Relaxed structures from a DFT study of these cases:
- atomic H on the Pd(111) surface; 1.7 H atoms/nm²
- subsurface interstitial H under the Pd(111) surface; 1.7 H atoms/nm²
- inward diffusion of H at the Pd(111) surface; 1.7 H atoms/nm²
- outward diffusion of H at the Pd(111) surface; 1.7 H atoms/nm²
- the transition state for diffusion of H into the Pd(111) surface; 1.7 H atoms/nm²

They can include metastable forms, forms that only their symmetry keeps from distorting, and reference structures, such as a clean host or a free molecule. Many lattices were held, and may come from another functional. Learned potentials proposed many of the starting structures, and made any amorphous part.

A slab (1 H and 54 Pd atoms), relaxed in rev-vdW-DF2 with the first 18 atoms held:
55
Lattice="8.2915 0 0 -4.1457 7.1806 0 0 0 24.8" pbc="T T F"
Pd 0 1.596 5.5
Pd 2.764 1.596 5.5
Pd 5.528 1.596 5.5
Pd -1.382 3.989 5.5
Pd 1.382 3.989 5.5
Pd 4.146 3.989 5.5
Pd -2.764 6.383 5.5
Pd 0 6.383 5.5
Pd 2.764 6.383 5.5
Pd 1.382 0.798 7.757
Pd 4.146 0.798 7.757
Pd 6.91 0.798 7.757
Pd 0 3.191 7.757
Pd 2.764 3.191 7.757
Pd 5.528 3.191 7.757
Pd -1.382 5.585 7.757
Pd 1.382 5.585 7.757
Pd 4.146 5.585 7.757
Pd -0.001 0 10.003
Pd 2.763 0.001 10.004
Pd 5.527 0 10.003
Pd 1.382 2.393 10.004
Pd 4.144 2.394 10.004
Pd 6.909 2.391 10
Pd 0.002 4.789 10
Pd 2.763 4.787 10.003
Pd 5.524 4.789 10
Pd -1.382 3.99 12.237
Pd 0 1.598 12.257
Pd 2.764 1.597 12.26
Pd 5.527 1.598 12.257
Pd 1.381 3.99 12.257
Pd 4.146 3.99 12.257
Pd -2.764 6.384 12.257
Pd -0.001 6.384 12.257
Pd 2.763 6.384 12.253
Pd 1.385 0.801 14.512
Pd 4.144 0.801 14.512
Pd 6.91 0.8 14.499
Pd -0.002 3.195 14.502
Pd 2.765 3.191 14.512
Pd 5.531 3.195 14.502
Pd -1.381 5.584 14.502
Pd 1.383 5.587 14.5
Pd 4.146 5.587 14.5
Pd -1.38 2.398 16.762
Pd 1.36 2.41 16.795
Pd 4.171 2.411 16.795
Pd -2.762 4.791 16.762
Pd 0.001 4.79 16.762
Pd 2.766 4.801 16.764
Pd -1.38 7.157 16.795
Pd 1.394 7.178 16.763
Pd 4.137 7.178 16.763
H 2.767 1.598 17.601

A slab (1 H and 54 Pd atoms), relaxed in rev-vdW-DF2 with the first 18 atoms held:
55
Lattice="8.2915 0 0 -4.1457 7.1806 0 0 0 24.8" pbc="T T F"
Pd 0 1.596 5.5
Pd 2.764 1.596 5.5
Pd 5.528 1.596 5.5
Pd -1.382 3.989 5.5
Pd 1.382 3.989 5.5
Pd 4.146 3.989 5.5
Pd -2.764 6.383 5.5
Pd 0 6.383 5.5
Pd 2.764 6.383 5.5
Pd 1.382 0.798 7.757
Pd 4.146 0.798 7.757
Pd 6.91 0.798 7.757
Pd 0 3.191 7.757
Pd 2.764 3.191 7.757
Pd 5.528 3.191 7.757
Pd -1.382 5.585 7.757
Pd 1.382 5.585 7.757
Pd 4.146 5.585 7.757
Pd 0.001 0.001 10.006
Pd 2.762 0.001 10.005
Pd -1.382 2.393 10
Pd 1.381 2.392 10.006
Pd 4.144 2.393 10
Pd -2.764 4.788 10
Pd 0.001 4.788 10.001
Pd 2.762 4.788 10.001
Pd 1.381 7.179 10.001
Pd 5.528 1.596 12.245
Pd -1.382 3.989 12.245
Pd 4.146 3.989 12.245
Pd 0.002 1.595 12.261
Pd 2.762 1.595 12.261
Pd 1.382 3.99 12.256
Pd -2.764 6.385 12.26
Pd 0 6.383 12.256
Pd 2.763 6.383 12.256
Pd 1.383 0.799 14.523
Pd 4.148 0.798 14.503
Pd 6.91 0.798 14.503
Pd 0.002 3.194 14.503
Pd 2.764 3.194 14.503
Pd 5.529 3.193 14.489
Pd -1.379 5.586 14.503
Pd 1.383 5.586 14.5
Pd 4.145 5.586 14.503
Pd 5.53 0.001 16.764
Pd 1.384 2.419 16.807
Pd 4.155 2.4 16.754
Pd 6.904 2.401 16.754
Pd 0.004 4.791 16.764
Pd 2.764 4.791 16.764
Pd 5.53 4.78 16.753
Pd -1.36 7.171 16.807
Pd 4.128 7.172 16.807
H 1.385 0.8 17.614

A slab (1 H and 54 Pd atoms), relaxed in rev-vdW-DF2 with the first 18 atoms held:
55
Lattice="8.2915 0 0 -4.1457 7.1806 0 0 0 24.8" pbc="T T F"
Pd 0 1.596 5.5
Pd 2.764 1.596 5.5
Pd 5.528 1.596 5.5
Pd -1.382 3.989 5.5
Pd 1.382 3.989 5.5
Pd 4.146 3.989 5.5
Pd -2.764 6.383 5.5
Pd 0 6.383 5.5
Pd 2.764 6.383 5.5
Pd 1.382 0.798 7.757
Pd 4.146 0.798 7.757
Pd 6.91 0.798 7.757
Pd 0 3.191 7.757
Pd 2.764 3.191 7.757
Pd 5.528 3.191 7.757
Pd -1.382 5.585 7.757
Pd 1.382 5.585 7.757
Pd 4.146 5.585 7.757
Pd 0 0 10.005
Pd 2.763 0.001 10.003
Pd 5.528 0.001 10.003
Pd -1.382 2.393 10.003
Pd 1.382 2.393 10.003
Pd 4.146 2.394 10.007
Pd -2.765 4.788 10.003
Pd 0 4.787 9.988
Pd 2.764 4.788 10.003
Pd -1.377 3.992 12.245
Pd 1.379 3.992 12.244
Pd 0.001 6.379 12.244
Pd 0.001 1.597 12.259
Pd 2.764 1.596 12.259
Pd 5.529 1.596 12.26
Pd 4.147 3.991 12.259
Pd -2.763 6.384 12.259
Pd 2.765 6.384 12.259
Pd 1.379 0.796 14.511
Pd 4.147 0.76 14.509
Pd 6.915 0.796 14.512
Pd 0.002 3.193 14.504
Pd 2.732 3.211 14.509
Pd 5.563 3.212 14.51
Pd -1.38 5.586 14.504
Pd 1.384 5.586 14.504
Pd 4.147 5.59 14.512
H 4.148 2.394 15.325
Pd 0.002 0 16.776
Pd 2.763 0 16.783
Pd 5.533 -0.001 16.783
Pd -1.376 2.392 16.784
Pd 1.382 2.392 16.783
Pd -2.762 4.791 16.784
Pd 0.002 4.788 16.762
Pd 2.767 4.791 16.784
Pd 4.148 2.395 17.021

A slab (1 H and 54 Pd atoms), relaxed in rev-vdW-DF2 with the first 18 atoms held:
55
Lattice="8.2915 0 0 -4.1457 7.1806 0 0 0 24.8" pbc="T T F"
Pd 0 1.596 5.5
Pd 2.764 1.596 5.5
Pd 5.528 1.596 5.5
Pd -1.382 3.989 5.5
Pd 1.382 3.989 5.5
Pd 4.146 3.989 5.5
Pd -2.764 6.383 5.5
Pd 0 6.383 5.5
Pd 2.764 6.383 5.5
Pd 1.382 0.798 7.757
Pd 4.146 0.798 7.757
Pd 6.91 0.798 7.757
Pd 0 3.191 7.757
Pd 2.764 3.191 7.757
Pd 5.528 3.191 7.757
Pd -1.382 5.585 7.757
Pd 1.382 5.585 7.757
Pd 4.146 5.585 7.757
Pd 2.766 0.002 10.002
Pd 5.527 0 10.001
Pd 8.289 0.002 10.002
Pd 1.382 2.394 10.008
Pd 4.145 2.391 10.002
Pd 6.909 2.391 10.002
Pd -2.764 4.787 9.996
Pd 0.002 4.788 10.002
Pd 2.761 4.788 10.002
Pd -1.366 3.981 12.246
Pd 4.132 3.981 12.246
Pd -2.763 6.4 12.246
Pd 0.001 1.596 12.264
Pd 2.765 1.596 12.264
Pd 5.529 1.589 12.258
Pd 1.383 3.99 12.264
Pd 0.006 6.386 12.259
Pd 2.759 6.386 12.258
H -2.761 4.782 13.494
Pd 1.384 0.805 14.521
Pd 4.147 0.799 14.515
Pd 6.913 0.799 14.515
Pd 0.008 3.188 14.521
Pd 2.76 3.188 14.52
Pd 5.53 3.17 14.533
Pd -1.362 5.596 14.533
Pd 1.384 5.584 14.515
Pd 4.13 5.596 14.532
Pd 0.003 0.004 16.789
Pd 2.767 0.005 16.789
Pd 5.53 0 16.775
Pd -1.376 2.393 16.789
Pd 1.385 2.394 16.787
Pd 4.147 2.393 16.789
Pd -2.76 4.788 16.803
Pd 0.006 4.787 16.789
Pd 2.765 4.786 16.788

A slab (1 H and 54 Pd atoms), relaxed in rev-vdW-DF2 with the first 18 atoms held:
55
Lattice="8.2915 0 0 -4.1457 7.1806 0 0 0 24.8" pbc="T T F"
Pd 0 1.596 5.5
Pd 2.764 1.596 5.5
Pd 5.528 1.596 5.5
Pd -1.382 3.989 5.5
Pd 1.382 3.989 5.5
Pd 4.146 3.989 5.5
Pd -2.764 6.383 5.5
Pd 0 6.383 5.5
Pd 2.764 6.383 5.5
Pd 1.382 0.798 7.757
Pd 4.146 0.798 7.757
Pd 6.91 0.798 7.757
Pd 0 3.191 7.757
Pd 2.764 3.191 7.757
Pd 5.528 3.191 7.757
Pd -1.382 5.585 7.757
Pd 1.382 5.585 7.757
Pd 4.146 5.585 7.757
Pd 5.527 0 10.011
Pd 1.382 2.397 10.002
Pd 4.152 2.398 9.994
Pd 6.903 2.397 9.995
Pd 0 4.787 10.011
Pd 2.764 4.787 10.011
Pd 5.527 4.78 9.994
Pd -1.379 7.179 10.002
Pd 4.143 7.179 10.002
Pd -0.055 1.628 12.245
Pd 2.818 1.628 12.245
Pd -2.764 6.32 12.245
Pd 5.527 1.597 12.267
Pd -1.383 3.989 12.268
Pd 1.381 3.995 12.271
Pd 4.146 3.989 12.268
Pd 0.004 6.381 12.271
Pd 2.759 6.381 12.271
H 1.381 0.798 12.857
Pd 4.146 0.794 14.531
Pd 6.905 0.794 14.531
Pd 0.001 3.197 14.532
Pd 2.759 3.197 14.531
Pd 5.526 3.192 14.519
Pd -1.379 5.586 14.531
Pd 1.38 5.586 14.524
Pd 4.139 5.586 14.531
Pd 1.38 0.799 14.63
Pd 1.379 2.406 16.834
Pd 4.141 2.392 16.784
Pd 6.909 2.393 16.784
Pd 0 4.789 16.793
Pd 2.759 4.789 16.793
Pd 5.525 4.789 16.784
Pd -1.374 7.174 16.832
Pd 1.379 7.18 16.793
Pd 4.132 7.174 16.832

A slab (1 H and 54 Pd atoms), relaxed in rev-vdW-DF2 with the first 18 atoms held:
55
Lattice="8.2915 0 0 -4.1457 7.1806 0 0 0 24.8" pbc="T T F"
Pd 0 1.596 5.5
Pd 2.764 1.596 5.5
Pd 5.528 1.596 5.5
Pd -1.382 3.989 5.5
Pd 1.382 3.989 5.5
Pd 4.146 3.989 5.5
Pd -2.764 6.383 5.5
Pd 0 6.383 5.5
Pd 2.764 6.383 5.5
Pd 1.382 0.798 7.757
Pd 4.146 0.798 7.757
Pd 6.91 0.798 7.757
Pd 0 3.191 7.757
Pd 2.764 3.191 7.757
Pd 5.528 3.191 7.757
Pd -1.382 5.585 7.757
Pd 1.382 5.585 7.757
Pd 4.146 5.585 7.757
Pd 0 0 10.004
Pd 2.764 0 10.009
Pd 5.528 0 10.004
Pd 1.383 2.393 10.008
Pd 4.146 2.393 10.009
Pd 6.91 2.384 9.989
Pd 0.009 4.792 9.989
Pd 2.764 4.788 10.004
Pd 5.52 4.792 9.99
Pd -1.381 3.989 12.182
Pd 0.002 1.592 12.261
Pd 2.765 1.596 12.271
Pd 5.528 1.592 12.261
Pd 1.387 3.991 12.261
Pd 4.143 3.991 12.261
Pd -2.766 6.385 12.261
Pd 0.004 6.385 12.261
Pd 2.765 6.383 12.26
H -1.38 3.99 13.959
Pd 1.387 0.8 14.526
Pd 4.144 0.8 14.526
Pd 6.911 0.795 14.513
Pd 2.765 3.188 14.526
Pd 1.387 5.588 14.514
Pd 4.144 5.587 14.514
Pd 0.06 3.159 14.559
Pd 5.472 3.159 14.558
Pd -1.38 5.653 14.558
Pd 0.003 0.002 16.777
Pd 2.766 0.011 16.823
Pd 5.529 0.002 16.777
Pd -1.38 2.392 16.805
Pd 1.392 2.39 16.823
Pd 4.14 2.391 16.823
Pd -2.765 4.791 16.805
Pd 0.004 4.791 16.805
Pd 2.765 4.787 16.777

A slab (1 H and 54 Pd atoms), relaxed in rev-vdW-DF2 with the first 18 atoms held:
55
Lattice="8.2915 0 0 -4.1457 7.1806 0 0 0 24.8" pbc="T T F"
Pd 0 1.596 5.5
Pd 2.764 1.596 5.5
Pd 5.528 1.596 5.5
Pd -1.382 3.989 5.5
Pd 1.382 3.989 5.5
Pd 4.146 3.989 5.5
Pd -2.764 6.383 5.5
Pd 0 6.383 5.5
Pd 2.764 6.383 5.5
Pd 1.382 0.798 7.757
Pd 4.146 0.798 7.757
Pd 6.91 0.798 7.757
Pd 0 3.191 7.757
Pd 2.764 3.191 7.757
Pd 5.528 3.191 7.757
Pd -1.382 5.585 7.757
Pd 1.382 5.585 7.757
Pd 4.146 5.585 7.757
Pd 5.526 0 10.001
Pd 8.29 0 10.001
Pd 1.38 2.393 10.001
Pd 4.145 2.393 10.001
Pd 6.908 2.393 10.002
Pd -0.002 4.786 10.002
Pd 2.762 4.787 10.001
Pd 5.526 4.786 10.002
Pd -1.383 7.18 10.002
Pd 2.76 6.381 12.247
Pd -0.005 1.594 12.252
Pd 2.759 1.594 12.25
Pd 5.523 1.594 12.252
Pd -1.387 3.987 12.254
Pd 1.377 3.988 12.252
Pd 4.141 3.987 12.252
Pd -2.768 6.381 12.252
Pd -0.004 6.381 12.252
Pd 1.378 0.797 14.497
Pd 4.14 0.797 14.497
Pd 6.905 0.793 14.498
Pd 0.001 3.187 14.501
Pd 2.759 3.188 14.497
Pd 5.518 3.187 14.502
Pd -1.386 5.59 14.502
Pd 1.38 5.585 14.498
Pd 4.138 5.585 14.498
H -1.383 3.99 16.163
Pd 0.002 0.002 16.76
Pd 2.763 0.012 16.768
Pd 5.524 0.003 16.761
Pd 6.909 2.337 16.818
Pd 1.391 2.389 16.768
Pd 4.136 2.389 16.767
Pd 0.05 4.817 16.818
Pd 2.763 4.784 16.761
Pd 5.477 4.817 16.818
